Relaxed surfaces of Ti2BN (P21/m)

Miller indices refer to the conventional cell with roughly a = 5.2 Å, b = 3.0 Å, c = 10.4 Å, beta = 90.2°. A slab's termination, or an adsorbate's site, needn't be the most stable one. Unless it was free, the lattice is the bulk crystal's, which may come from another functional.

A (113) slab (20 B, 20 N and 40 Ti atoms), relaxed in r2SCAN:
80
Lattice="5.9811 0 0 -1.3337 13.0927 0 0 0 23.7976" pbc="T T F"
B 2.251 1.937 7.438
B 5.228 1.914 7.445
Ti 0.688 3.563 7.548
N 5.308 5.129 7.563
N 2.344 8.048 7.622
N 2.377 11.028 7.62
Ti 3.801 3.604 7.725
N -0.643 8.134 7.653
Ti 0.763 6.643 7.787
Ti 3.919 6.69 7.793
Ti 3.772 9.509 7.782
B 0.757 1.298 7.942
B 3.734 1.258 7.909
Ti 0.944 9.514 7.853
Ti 3.824 12.526 7.907
Ti 0.979 12.559 7.869
B 0.746 0.275 9.413
B 3.733 0.304 9.463
Ti 5.205 2.043 9.708
Ti 2.272 2.059 9.757
N 3.783 3.575 9.759
Ti 2.364 5.098 9.827
Ti 5.262 5.068 9.772
N 0.843 6.537 9.797
N 3.837 6.558 9.819
Ti 2.337 8.012 9.769
Ti -0.589 8.013 9.875
N 0.876 9.507 9.855
Ti 2.369 11.046 9.899
Ti -0.566 11.056 9.905
B 0.902 12.814 10.117
B 3.902 12.853 10.154
B 3.889 11.813 11.548
B 0.895 11.857 11.576
Ti 0.771 0.518 11.828
Ti 3.701 0.521 11.767
Ti 3.734 3.555 11.85
Ti 0.793 6.464 11.847
N 2.268 2.051 11.862
N 2.305 5.029 11.902
N 5.309 5.002 11.895
Ti 3.88 6.476 11.948
N -0.634 7.981 11.936
Ti 0.84 3.567 11.951
Ti 0.863 9.514 11.97
Ti 3.913 9.51 12.031
B -0.596 11.267 12.222
B 2.391 11.312 12.25
B 2.379 10.271 13.643
B -0.603 10.31 13.68
N 0.757 0.524 13.942
Ti 2.222 2.019 13.923
Ti 0.865 12.068 13.893
Ti 3.911 12.078 13.898
Ti 5.277 2.02 14.029
N 0.79 3.494 14
N 3.778 3.473 13.979
Ti 5.251 4.933 13.971
Ti 2.352 4.963 14.025
N 3.831 6.457 14.039
Ti -0.639 7.973 14.041
Ti 2.409 7.988 14.089
B 3.882 9.728 14.335
B 0.887 9.757 14.384
Ti 0.689 0.518 15.945
B 0.876 8.733 15.855
B 3.88 8.774 15.888
Ti -0.68 10.565 15.928
Ti 2.457 10.598 15.891
Ti 3.842 0.523 16.016
Ti 3.695 3.341 16.005
Ti 0.87 3.388 16.011
N 2.276 1.898 16.145
Ti 3.813 6.427 16.073
N 5.27 1.983 16.175
N 2.307 4.903 16.235
Ti 0.945 6.468 16.25
N 3.903 12.096 16.178
B -0.618 8.095 16.36
B 2.386 8.118 16.352

A (20-3) slab (20 B, 20 N and 40 Ti atoms), relaxed in r2SCAN:
80
Lattice="3.0024 0 0 0 26.4085 0 0 0 23.6785" pbc="T T F"
B 2.252 13.546 7.411
B 0.751 0.417 7.451
N 0.751 3.613 7.607
Ti 0.751 15.19 7.633
N 2.252 19.858 7.571
Ti 2.252 2.157 7.661
N 0.751 6.594 7.687
Ti 0.751 18.553 7.71
N 2.252 22.851 7.652
Ti 2.252 5.03 7.834
Ti 2.252 11.156 7.828
Ti 2.252 7.924 7.853
B 0.751 12.908 7.862
Ti 0.751 21.398 7.861
Ti 0.751 24.274 7.866
B 2.252 26.222 7.954
B 0.751 11.926 9.395
B 2.252 25.186 9.437
Ti 2.252 13.746 9.69
N 0.751 15.263 9.675
Ti 2.252 16.732 9.74
N 0.751 18.264 9.695
Ti 0.751 0.478 9.791
Ti 0.751 3.568 9.799
N 2.252 5.019 9.823
N 2.252 8.011 9.82
Ti 2.252 19.702 9.753
Ti 2.252 22.86 9.848
Ti 0.751 6.537 9.856
Ti 0.751 9.583 9.867
B 2.252 11.422 10.102
B 0.751 24.594 10.087
B 2.252 10.397 11.514
B 0.751 23.572 11.495
Ti 0.751 18.264 11.735
Ti 0.751 12.117 11.78
Ti 0.751 15.341 11.786
N 2.252 16.754 11.797
N 2.252 19.723 11.814
Ti 2.252 25.381 11.785
N 0.751 0.491 11.864
Ti 2.252 1.951 11.943
N 0.751 3.461 11.881
Ti 2.252 4.874 11.892
Ti 2.252 8.098 11.898
Ti 0.751 21.242 11.894
B 0.751 9.818 12.165
B 2.252 23.052 12.184
B 0.751 8.793 13.577
B 2.252 22.029 13.591
Ti 2.252 10.632 13.811
Ti 2.252 13.678 13.823
Ti 0.751 23.763 13.83
Ti 0.751 0.513 13.926
Ti 0.751 3.483 13.939
N 0.751 12.204 13.858
N 0.751 15.196 13.855
Ti 2.252 16.647 13.88
Ti 2.252 19.737 13.888
N 2.252 1.951 13.984
N 2.252 4.952 14.003
Ti 0.751 6.469 13.988
B 0.751 21.437 14.242
B 2.252 8.289 14.283
B 0.751 20.401 15.724
B 2.252 7.306 15.816
Ti 0.751 12.291 15.826
Ti 0.751 15.184 15.844
Ti 2.252 22.35 15.813
Ti 2.252 25.226 15.818
Ti 0.751 9.059 15.851
Ti 2.252 1.662 15.968
Ti 2.252 5.025 16.045
N 2.252 13.621 15.991
Ti 0.751 18.058 16.017
N 0.751 23.772 16.027
N 0.751 0.357 16.107
N 2.252 16.602 16.072
B 2.252 19.798 16.228
B 0.751 6.669 16.267

A (113) slab (20 B, 20 N and 40 Ti atoms), relaxed in RPBE:
80
Lattice="6.0394 0 0 -1.3575 13.2229 0 0 0 23.8854" pbc="T T F"
B 2.272 1.951 7.448
B 5.279 1.927 7.456
Ti 0.692 3.594 7.557
N 5.356 5.177 7.551
N 2.363 8.13 7.613
N -0.656 8.223 7.641
N 2.393 11.146 7.614
Ti 3.84 3.636 7.734
Ti 0.76 6.714 7.789
Ti 3.957 6.764 7.795
Ti 3.798 9.605 7.782
B 3.77 1.272 7.924
Ti 0.953 9.608 7.859
Ti 0.98 12.691 7.881
Ti 3.849 12.659 7.917
B 0.765 1.312 7.957
B 0.753 0.277 9.437
B 3.77 0.307 9.488
Ti 5.255 2.062 9.734
Ti 2.296 2.076 9.784
N 3.818 3.607 9.783
Ti 5.301 5.126 9.79
N 0.847 6.6 9.819
N 3.866 6.629 9.841
Ti 2.35 8.086 9.783
Ti 2.385 5.153 9.855
Ti -0.596 8.09 9.896
N 0.88 9.607 9.88
Ti -0.581 11.169 9.933
Ti 2.381 11.162 9.924
B 0.9 12.943 10.147
B 3.929 12.982 10.184
B 3.916 11.93 11.588
B 0.894 11.973 11.617
Ti 3.735 0.522 11.811
Ti 0.779 0.518 11.873
N 2.287 2.066 11.906
Ti 3.758 3.594 11.893
N 5.358 5.049 11.938
N 2.32 5.082 11.947
Ti 0.792 6.524 11.882
Ti 0.847 3.607 12.004
Ti 3.92 6.536 11.993
N -0.648 8.065 11.979
Ti 0.859 9.612 12.012
Ti 3.943 9.608 12.074
B -0.613 11.38 12.269
B 2.404 11.424 12.297
B -0.619 10.411 13.738
B 2.391 10.371 13.701
N 0.759 0.523 14.005
Ti 2.235 2.04 13.989
N 3.812 3.502 14.044
Ti 5.293 4.977 14.031
Ti 0.862 12.184 13.953
Ti 3.94 12.191 13.961
Ti 5.328 2.044 14.103
N 0.792 3.531 14.067
Ti 2.377 5.004 14.095
N 3.861 6.524 14.103
Ti -0.657 8.055 14.101
Ti 2.423 8.069 14.151
B 3.909 9.823 14.397
B 0.885 9.854 14.449
B 0.874 8.818 15.929
Ti 0.686 0.522 16.026
B 3.908 8.858 15.961
Ti -0.699 10.662 16.005
Ti 2.472 10.694 15.969
Ti 3.88 0.525 16.103
Ti 0.879 3.417 16.096
Ti 3.722 3.366 16.09
N 2.294 1.908 16.245
Ti 3.838 6.494 16.152
N 5.315 2 16.273
N 2.322 4.953 16.334
Ti 0.946 6.536 16.328
N 3.927 12.208 16.271
B -0.633 8.18 16.438
B 2.399 8.203 16.43

A (113) slab with H added as an adsorbate (20 B, 1 H, 20 N and 40 Ti atoms), relaxed in RPBE with the first 46 atoms held:
81
Lattice="6.0394 0 0 -1.3575 13.2229 0 0 0 23.8854" pbc="T T F"
B 5.279 1.927 6.206
B 2.272 1.951 6.198
Ti 0.692 3.594 6.307
N 5.356 5.177 6.301
N 2.363 8.13 6.363
N -0.656 8.223 6.391
N 2.393 11.146 6.364
Ti 3.84 3.636 6.484
Ti 0.76 6.714 6.539
Ti 3.957 6.764 6.545
Ti 3.798 9.605 6.532
Ti 0.953 9.608 6.609
Ti 0.98 12.691 6.631
B 0.765 1.312 6.707
B 3.77 1.272 6.674
Ti 3.849 12.659 6.667
B 0.753 0.277 8.187
B 3.77 0.307 8.238
Ti 2.296 2.076 8.534
Ti 5.255 2.062 8.484
N 3.818 3.607 8.533
Ti 5.301 5.126 8.54
Ti 2.35 8.086 8.533
Ti 2.385 5.153 8.605
N 0.847 6.6 8.569
N 3.866 6.629 8.591
Ti -0.596 8.09 8.646
N 0.88 9.607 8.63
Ti -0.581 11.169 8.683
Ti 2.381 11.162 8.674
B 0.9 12.943 8.897
B 3.929 12.982 8.934
B 3.916 11.93 10.338
B 0.894 11.973 10.367
Ti 0.779 0.518 10.623
Ti 3.735 0.522 10.561
Ti 3.758 3.594 10.643
Ti 0.792 6.524 10.632
N 2.287 2.066 10.656
N 5.358 5.049 10.688
N 2.32 5.082 10.697
Ti 3.92 6.536 10.743
N -0.648 8.065 10.729
Ti 0.847 3.607 10.754
Ti 0.859 9.612 10.762
Ti 3.943 9.608 10.824
B -0.613 11.381 11.019
B 2.405 11.423 11.047
B -0.62 10.414 12.486
B 2.393 10.373 12.451
Ti 2.235 2.04 12.737
Ti 0.862 12.187 12.704
Ti 3.94 12.194 12.713
N 0.761 0.526 12.756
N 0.791 3.528 12.812
N 3.812 3.502 12.791
Ti 2.374 5 12.829
Ti 5.296 4.981 12.78
N 3.858 6.525 12.849
Ti 5.329 2.047 12.852
Ti -0.652 8.059 12.868
Ti 2.413 8.063 12.902
B 3.911 9.829 13.154
B 0.886 9.858 13.194
B 0.89 8.844 14.673
B 3.9 8.88 14.723
Ti 2.465 10.711 14.718
Ti 0.687 0.535 14.778
Ti 0.882 3.425 14.843
Ti 3.726 3.375 14.834
Ti -0.695 10.689 14.757
Ti 3.88 0.538 14.854
Ti 3.809 6.497 14.879
N 2.297 1.92 14.995
N 5.317 2.013 15.022
Ti 0.977 6.523 15.036
N 3.929 12.223 15.02
N 2.327 4.972 15.067
B -0.626 8.242 15.198
B 2.4 8.222 15.197
H -0.632 7.352 16.139

A (113) slab with H added as an adsorbate (20 B, 1 H, 20 N and 40 Ti atoms), relaxed in RPBE with the first 46 atoms held:
81
Lattice="6.0394 0 0 -1.3575 13.2229 0 0 0 23.8854" pbc="T T F"
B 5.279 1.927 6.206
B 2.272 1.951 6.198
Ti 0.692 3.594 6.307
N 5.356 5.177 6.301
N 2.363 8.13 6.363
N -0.656 8.223 6.391
N 2.393 11.146 6.364
Ti 3.84 3.636 6.484
Ti 0.76 6.714 6.539
Ti 3.957 6.764 6.545
Ti 3.798 9.605 6.532
Ti 0.953 9.608 6.609
Ti 0.98 12.691 6.631
B 0.765 1.312 6.707
B 3.77 1.272 6.674
Ti 3.849 12.659 6.667
B 0.753 0.277 8.187
B 3.77 0.307 8.238
Ti 2.296 2.076 8.534
Ti 5.255 2.062 8.484
N 3.818 3.607 8.533
Ti 5.301 5.126 8.54
Ti 2.35 8.086 8.533
Ti 2.385 5.153 8.605
N 0.847 6.6 8.569
N 3.866 6.629 8.591
Ti -0.596 8.09 8.646
N 0.88 9.607 8.63
Ti -0.581 11.169 8.683
Ti 2.381 11.162 8.674
B 0.9 12.943 8.897
B 3.929 12.982 8.934
B 3.916 11.93 10.338
B 0.894 11.973 10.367
Ti 0.779 0.518 10.623
Ti 3.735 0.522 10.561
Ti 3.758 3.594 10.643
Ti 0.792 6.524 10.632
N 2.287 2.066 10.656
N 5.358 5.049 10.688
N 2.32 5.082 10.697
Ti 3.92 6.536 10.743
N -0.648 8.065 10.729
Ti 0.847 3.607 10.754
Ti 0.859 9.612 10.762
Ti 3.943 9.608 10.824
B -0.611 11.38 11.018
B 2.404 11.424 11.047
B 2.391 10.37 12.449
B -0.618 10.41 12.486
Ti 2.235 2.039 12.738
Ti 0.862 12.188 12.7
Ti 3.939 12.191 12.71
N 0.755 0.522 12.759
N 0.791 3.53 12.819
N 3.813 3.502 12.796
Ti 2.379 5.004 12.844
Ti 5.294 4.98 12.78
Ti 5.329 2.043 12.851
N 3.859 6.525 12.852
Ti -0.657 8.055 12.851
Ti 2.423 8.069 12.902
B 3.91 9.82 13.144
B 0.887 9.85 13.19
B 0.876 8.832 14.701
B 3.908 8.857 14.712
Ti 2.483 10.687 14.716
Ti 0.667 0.53 14.784
Ti 3.873 0.532 14.844
Ti 0.883 3.416 14.846
Ti 3.724 3.362 14.84
Ti -0.705 10.658 14.75
Ti 3.839 6.497 14.903
H 0.888 12.231 14.871
N 2.29 1.915 14.998
N 5.313 2.009 15.018
N 3.929 12.207 15.025
N 2.322 4.954 15.083
Ti 0.946 6.535 15.072
B -0.63 8.179 15.19
B 2.398 8.2 15.182

A (113) slab with H added as an adsorbate (20 B, 1 H, 20 N and 40 Ti atoms), relaxed in RPBE with the first 46 atoms held:
81
Lattice="6.0394 0 0 -1.3575 13.2229 0 0 0 23.8854" pbc="T T F"
B 5.279 1.927 6.206
B 2.272 1.951 6.198
Ti 0.692 3.594 6.307
N 5.356 5.177 6.301
N 2.363 8.13 6.363
N -0.656 8.223 6.391
N 2.393 11.146 6.364
Ti 3.84 3.636 6.484
Ti 0.76 6.714 6.539
Ti 3.957 6.764 6.545
Ti 3.798 9.605 6.532
Ti 0.953 9.608 6.609
Ti 0.98 12.691 6.631
B 0.765 1.312 6.707
B 3.77 1.272 6.674
Ti 3.849 12.659 6.667
B 0.753 0.277 8.187
B 3.77 0.307 8.238
Ti 2.296 2.076 8.534
Ti 5.255 2.062 8.484
N 3.818 3.607 8.533
Ti 5.301 5.126 8.54
Ti 2.35 8.086 8.533
Ti 2.385 5.153 8.605
N 0.847 6.6 8.569
N 3.866 6.629 8.591
Ti -0.596 8.09 8.646
N 0.88 9.607 8.63
Ti -0.581 11.169 8.683
Ti 2.381 11.162 8.674
B 0.9 12.943 8.897
B 3.929 12.982 8.934
B 3.916 11.93 10.338
B 0.894 11.973 10.367
Ti 0.779 0.518 10.623
Ti 3.735 0.522 10.561
Ti 3.758 3.594 10.643
Ti 0.792 6.524 10.632
N 2.287 2.066 10.656
N 5.358 5.049 10.688
N 2.32 5.082 10.697
Ti 3.92 6.536 10.743
N -0.648 8.065 10.729
Ti 0.847 3.607 10.754
Ti 0.859 9.612 10.762
Ti 3.943 9.608 10.824
B -0.613 11.381 11.018
B 2.405 11.424 11.047
B -0.619 10.411 12.488
B 2.391 10.371 12.451
Ti 2.236 2.038 12.736
Ti 0.862 12.183 12.703
Ti 3.939 12.19 12.712
N 0.759 0.522 12.757
Ti 5.331 2.043 12.849
N 0.794 3.525 12.818
N 3.814 3.499 12.796
Ti 2.38 5.002 12.835
Ti 5.302 4.984 12.777
N 3.858 6.524 12.846
Ti -0.656 8.059 12.845
Ti 2.419 8.067 12.898
B 3.908 9.824 13.148
B 0.885 9.854 13.197
B 0.872 8.822 14.689
B 3.908 8.856 14.721
Ti 2.47 10.693 14.719
Ti 0.688 0.521 14.776
Ti 0.891 3.404 14.85
Ti 3.722 3.36 14.837
Ti -0.699 10.663 14.753
Ti 3.88 0.527 14.857
H 5.338 4.918 14.929
Ti 3.825 6.496 14.894
N 2.298 1.902 14.995
N 5.32 1.995 15.022
Ti 0.96 6.535 15.049
N 3.93 12.209 15.021
N 2.33 4.953 15.089
B -0.634 8.172 15.186
B 2.396 8.209 15.179

A (20-3) slab (20 B, 20 N and 40 Ti atoms), relaxed in RPBE:
80
Lattice="3.0314 0 0 0 26.6514 0 0 0 23.7715" pbc="T T F"
B 2.274 13.659 7.414
B 0.758 0.413 7.463
N 0.758 3.634 7.609
Ti 0.758 15.317 7.637
N 2.274 20.055 7.553
N 2.274 23.073 7.644
Ti 2.274 2.171 7.677
N 0.758 6.649 7.674
Ti 0.758 18.742 7.708
Ti 2.274 5.066 7.847
Ti 2.274 11.261 7.84
Ti 0.758 21.608 7.843
Ti 2.274 7.979 7.86
B 0.758 13.021 7.871
Ti 0.758 24.507 7.875
B 2.274 26.463 7.969
B 0.758 12.032 9.419
B 2.274 25.417 9.463
Ti 2.274 13.869 9.712
N 0.758 15.401 9.69
N 0.758 18.441 9.706
Ti 0.758 0.479 9.818
Ti 0.758 3.609 9.833
N 2.274 8.088 9.85
Ti 2.274 16.888 9.764
Ti 2.274 19.886 9.769
N 2.274 5.064 9.861
Ti 0.758 6.597 9.868
Ti 0.758 9.671 9.898
Ti 2.274 23.074 9.874
B 2.274 11.526 10.132
B 0.758 24.819 10.118
B 0.758 23.786 11.537
B 2.274 10.492 11.557
Ti 0.758 12.227 11.824
Ti 0.758 15.488 11.825
N 2.274 16.911 11.839
Ti 0.758 18.439 11.768
Ti 2.274 25.614 11.824
N 0.758 0.489 11.914
N 0.758 3.492 11.932
Ti 2.274 4.914 11.947
Ti 2.274 8.176 11.947
N 2.274 19.913 11.857
Ti 0.758 21.44 11.948
Ti 2.274 1.964 12.004
B 0.758 9.91 12.215
B 2.274 23.268 12.234
B 0.758 8.876 13.64
B 2.274 22.235 13.653
Ti 2.274 10.731 13.874
N 0.758 12.315 13.922
Ti 2.274 13.805 13.903
N 0.758 15.338 13.911
Ti 2.274 16.793 13.938
Ti 0.758 23.98 13.898
Ti 0.758 0.517 14.002
Ti 0.758 3.514 14.008
Ti 2.274 19.924 13.954
N 2.274 1.962 14.065
N 2.274 5.002 14.081
Ti 0.758 6.534 14.059
B 0.758 21.637 14.308
B 2.274 8.37 14.352
B 0.758 20.591 15.803
B 2.274 7.381 15.901
Ti 0.758 9.142 15.932
Ti 0.758 12.424 15.911
Ti 0.758 15.336 15.924
Ti 2.274 22.547 15.897
Ti 2.274 25.446 15.928
Ti 2.274 1.661 16.064
Ti 2.274 5.085 16.134
N 2.274 13.754 16.098
Ti 0.758 18.231 16.095
N 0.758 23.981 16.127
N 0.758 0.348 16.218
N 2.274 16.769 16.162
B 2.274 19.99 16.308
B 0.758 6.744 16.358

A (20-3) slab with H added as an adsorbate (40 B, 1 H, 40 N and 80 Ti atoms), relaxed in RPBE with the first 92 atoms held:
161
Lattice="6.0628 0 0 0 26.6514 0 0 0 23.7715" pbc="T T F"
B 0.758 0.413 6.213
B 3.789 0.413 6.213
B 2.274 13.659 6.164
B 5.305 13.659 6.164
N 2.274 20.055 6.303
N 5.305 20.055 6.303
Ti 2.274 2.171 6.427
Ti 5.305 2.171 6.427
N 0.758 3.634 6.359
N 3.789 3.634 6.359
N 0.758 6.649 6.424
N 3.789 6.649 6.424
Ti 0.758 15.317 6.387
Ti 3.789 15.317 6.387
N 2.274 23.073 6.394
N 5.305 23.073 6.394
Ti 0.758 18.742 6.458
Ti 3.789 18.742 6.458
Ti 2.274 5.066 6.597
Ti 5.305 5.066 6.597
Ti 2.274 7.979 6.61
Ti 5.305 7.979 6.61
Ti 2.274 11.261 6.59
Ti 5.305 11.261 6.59
B 0.758 13.021 6.621
B 3.789 13.021 6.621
Ti 0.758 21.608 6.593
Ti 3.789 21.608 6.593
Ti 0.758 24.507 6.625
Ti 3.789 24.507 6.625
B 2.274 26.463 6.719
B 5.305 26.463 6.719
B 0.758 12.032 8.169
B 3.789 12.032 8.169
B 2.274 25.417 8.213
B 5.305 25.417 8.213
N 0.758 15.401 8.44
N 3.789 15.401 8.44
Ti 2.274 13.869 8.462
Ti 5.305 13.869 8.462
Ti 2.274 16.888 8.514
Ti 5.305 16.888 8.514
N 0.758 18.441 8.456
N 3.789 18.441 8.456
Ti 2.274 19.886 8.519
Ti 5.305 19.886 8.519
Ti 0.758 0.479 8.568
Ti 3.789 0.479 8.568
Ti 0.758 3.609 8.583
Ti 3.789 3.609 8.583
N 2.274 5.064 8.611
N 5.305 5.064 8.611
Ti 0.758 6.597 8.618
Ti 3.789 6.597 8.618
N 2.274 8.088 8.6
N 5.305 8.088 8.6
Ti 0.758 9.671 8.648
Ti 3.789 9.671 8.648
Ti 2.274 23.074 8.624
Ti 5.305 23.074 8.624
B 2.274 11.526 8.882
B 5.305 11.526 8.882
B 0.758 24.819 8.868
B 3.789 24.819 8.868
B 2.274 10.492 10.307
B 5.305 10.492 10.307
B 0.758 23.786 10.287
B 3.789 23.786 10.287
Ti 0.758 18.439 10.518
Ti 3.789 18.439 10.518
Ti 0.758 12.227 10.574
Ti 3.789 12.227 10.574
Ti 0.758 15.488 10.575
Ti 3.789 15.488 10.575
N 2.274 16.911 10.589
N 5.305 16.911 10.589
N 2.274 19.913 10.607
N 5.305 19.913 10.607
Ti 2.274 25.614 10.574
Ti 5.305 25.614 10.574
N 0.758 0.489 10.664
N 3.789 0.489 10.664
N 0.758 3.492 10.682
N 3.789 3.492 10.682
Ti 2.274 4.914 10.697
Ti 5.305 4.914 10.697
Ti 2.274 8.176 10.697
Ti 5.305 8.176 10.697
Ti 0.758 21.44 10.698
Ti 3.789 21.44 10.698
Ti 2.274 1.964 10.754
Ti 5.305 1.964 10.754
B 0.758 9.909 10.964
B 3.789 9.909 10.963
B 2.274 23.268 10.984
B 5.305 23.268 10.984
B 0.758 8.879 12.391
B 3.789 8.878 12.386
B 2.274 22.237 12.404
B 5.305 22.237 12.404
Ti 2.274 10.732 12.621
Ti 5.304 10.732 12.621
Ti 0.758 23.981 12.647
Ti 3.789 23.981 12.647
Ti 0.758 3.511 12.748
Ti 3.789 3.503 12.749
N 0.758 12.317 12.671
N 3.789 12.317 12.672
Ti 2.274 13.808 12.652
Ti 5.305 13.808 12.652
N 0.758 15.341 12.662
N 3.789 15.341 12.662
Ti 2.274 16.795 12.689
Ti 5.305 16.795 12.689
Ti 2.274 19.926 12.704
Ti 5.305 19.926 12.704
Ti 0.758 0.519 12.752
Ti 3.789 0.517 12.753
N 2.272 1.962 12.815
N 5.306 1.962 12.815
N 2.273 5 12.819
N 5.306 5 12.819
Ti 0.758 6.536 12.807
Ti 3.789 6.527 12.834
B 2.277 8.375 13.108
B 5.302 8.375 13.108
B 0.758 21.639 13.059
B 3.789 21.639 13.059
B 2.267 7.399 14.645
B 5.312 7.399 14.645
B 0.758 20.592 14.552
B 3.789 20.592 14.552
Ti 2.274 22.551 14.646
Ti 5.305 22.551 14.646
Ti 0.758 9.165 14.684
Ti 3.789 9.179 14.679
Ti 0.758 12.424 14.661
Ti 3.789 12.427 14.662
Ti 0.758 15.338 14.674
Ti 3.789 15.339 14.674
Ti 2.273 25.451 14.677
Ti 5.305 25.451 14.677
Ti 2.274 1.667 14.815
Ti 5.305 1.667 14.815
Ti 2.224 5.071 14.847
Ti 5.354 5.071 14.847
N 2.273 13.756 14.847
N 5.306 13.756 14.847
Ti 0.758 18.233 14.847
Ti 3.789 18.233 14.847
N 2.273 16.771 14.913
N 5.305 16.771 14.913
N 0.758 23.985 14.875
N 3.789 23.985 14.876
N 0.758 0.353 14.966
N 3.789 0.353 14.972
B 0.758 6.764 15.119
B 3.789 6.795 15.147
B 2.274 19.99 15.058
B 5.305 19.99 15.058
H 3.789 5.945 16.109

A (20-3) slab with H added as an adsorbate (40 B, 1 H, 40 N and 80 Ti atoms), relaxed in RPBE with the first 92 atoms held:
161
Lattice="6.0628 0 0 0 26.6514 0 0 0 23.7715" pbc="T T F"
B 0.758 0.413 6.213
B 3.789 0.413 6.213
B 2.274 13.659 6.164
B 5.305 13.659 6.164
N 2.274 20.055 6.303
N 5.305 20.055 6.303
Ti 2.274 2.171 6.427
Ti 5.305 2.171 6.427
N 0.758 3.634 6.359
N 3.789 3.634 6.359
N 0.758 6.649 6.424
N 3.789 6.649 6.424
Ti 0.758 15.317 6.387
Ti 3.789 15.317 6.387
N 2.274 23.073 6.394
N 5.305 23.073 6.394
Ti 0.758 18.742 6.458
Ti 3.789 18.742 6.458
Ti 2.274 5.066 6.597
Ti 5.305 5.066 6.597
Ti 2.274 7.979 6.61
Ti 5.305 7.979 6.61
Ti 2.274 11.261 6.59
Ti 5.305 11.261 6.59
B 0.758 13.021 6.621
B 3.789 13.021 6.621
Ti 0.758 21.608 6.593
Ti 3.789 21.608 6.593
Ti 0.758 24.507 6.625
Ti 3.789 24.507 6.625
B 2.274 26.463 6.719
B 5.305 26.463 6.719
B 0.758 12.032 8.169
B 3.789 12.032 8.169
B 2.274 25.417 8.213
B 5.305 25.417 8.213
N 0.758 15.401 8.44
N 3.789 15.401 8.44
Ti 2.274 13.869 8.462
Ti 5.305 13.869 8.462
Ti 2.274 16.888 8.514
Ti 5.305 16.888 8.514
N 0.758 18.441 8.456
N 3.789 18.441 8.456
Ti 2.274 19.886 8.519
Ti 5.305 19.886 8.519
Ti 0.758 0.479 8.568
Ti 3.789 0.479 8.568
Ti 0.758 3.609 8.583
Ti 3.789 3.609 8.583
N 2.274 5.064 8.611
N 5.305 5.064 8.611
Ti 0.758 6.597 8.618
Ti 3.789 6.597 8.618
N 2.274 8.088 8.6
N 5.305 8.088 8.6
Ti 0.758 9.671 8.648
Ti 3.789 9.671 8.648
Ti 2.274 23.074 8.624
Ti 5.305 23.074 8.624
B 2.274 11.526 8.882
B 5.305 11.526 8.882
B 0.758 24.819 8.868
B 3.789 24.819 8.868
B 2.274 10.492 10.307
B 5.305 10.492 10.307
B 0.758 23.786 10.287
B 3.789 23.786 10.287
Ti 0.758 18.439 10.518
Ti 3.789 18.439 10.518
Ti 0.758 12.227 10.574
Ti 3.789 12.227 10.574
Ti 0.758 15.488 10.575
Ti 3.789 15.488 10.575
N 2.274 16.911 10.589
N 5.305 16.911 10.589
N 2.274 19.913 10.607
N 5.305 19.913 10.607
Ti 2.274 25.614 10.574
Ti 5.305 25.614 10.574
N 0.758 0.489 10.664
N 3.789 0.489 10.664
N 0.758 3.492 10.682
N 3.789 3.492 10.682
Ti 2.274 4.914 10.697
Ti 5.305 4.914 10.697
Ti 2.274 8.176 10.697
Ti 5.305 8.176 10.697
Ti 0.758 21.44 10.698
Ti 3.789 21.44 10.698
Ti 2.274 1.964 10.754
Ti 5.305 1.964 10.754
B 0.758 9.91 10.964
B 3.789 9.91 10.964
B 2.274 23.27 10.985
B 5.305 23.27 10.985
B 0.758 8.876 12.39
B 3.789 8.876 12.39
B 2.273 22.243 12.404
B 5.305 22.242 12.403
Ti 2.274 10.731 12.623
Ti 5.305 10.731 12.624
Ti 0.758 23.987 12.647
Ti 3.789 23.987 12.647
N 0.758 12.315 12.675
N 3.789 12.315 12.675
Ti 2.273 13.806 12.652
Ti 5.305 13.802 12.655
N 0.757 15.333 12.658
N 3.79 15.333 12.658
Ti 2.273 16.786 12.681
Ti 5.305 16.774 12.668
Ti 2.273 19.928 12.739
Ti 5.305 19.929 12.696
Ti 0.758 0.521 12.752
Ti 3.789 0.521 12.752
N 2.274 1.966 12.814
N 5.305 1.965 12.814
Ti 0.758 3.517 12.756
Ti 3.789 3.517 12.756
N 2.274 5.003 12.83
N 5.305 5.003 12.831
Ti 0.758 6.534 12.811
Ti 3.789 6.534 12.811
B 2.274 8.37 13.103
B 5.305 8.37 13.104
B 0.759 21.647 13.059
B 3.788 21.647 13.059
B 0.746 20.611 14.521
B 3.801 20.612 14.521
Ti 5.305 22.561 14.647
B 2.274 7.383 14.653
B 5.305 7.383 14.653
Ti 0.758 9.145 14.682
Ti 3.789 9.145 14.682
Ti 0.756 12.426 14.665
Ti 3.791 12.426 14.665
Ti 0.763 15.338 14.67
Ti 3.783 15.338 14.67
Ti 2.273 22.569 14.659
Ti 2.273 25.46 14.678
Ti 5.305 25.458 14.677
Ti 2.274 1.669 14.812
Ti 5.305 1.668 14.812
N 2.273 13.759 14.845
Ti 0.714 18.227 14.805
Ti 3.833 18.227 14.805
Ti 2.274 5.087 14.884
Ti 5.305 5.087 14.884
N 5.305 13.764 14.852
N 2.273 16.786 14.903
N 5.305 16.794 14.898
N 0.758 23.992 14.879
N 3.789 23.992 14.879
N 0.758 0.356 14.969
N 3.789 0.356 14.969
B 0.758 6.746 15.11
B 3.789 6.746 15.11
B 5.305 20.011 15.052
B 2.273 20.091 15.102
H 2.273 19.357 16.124
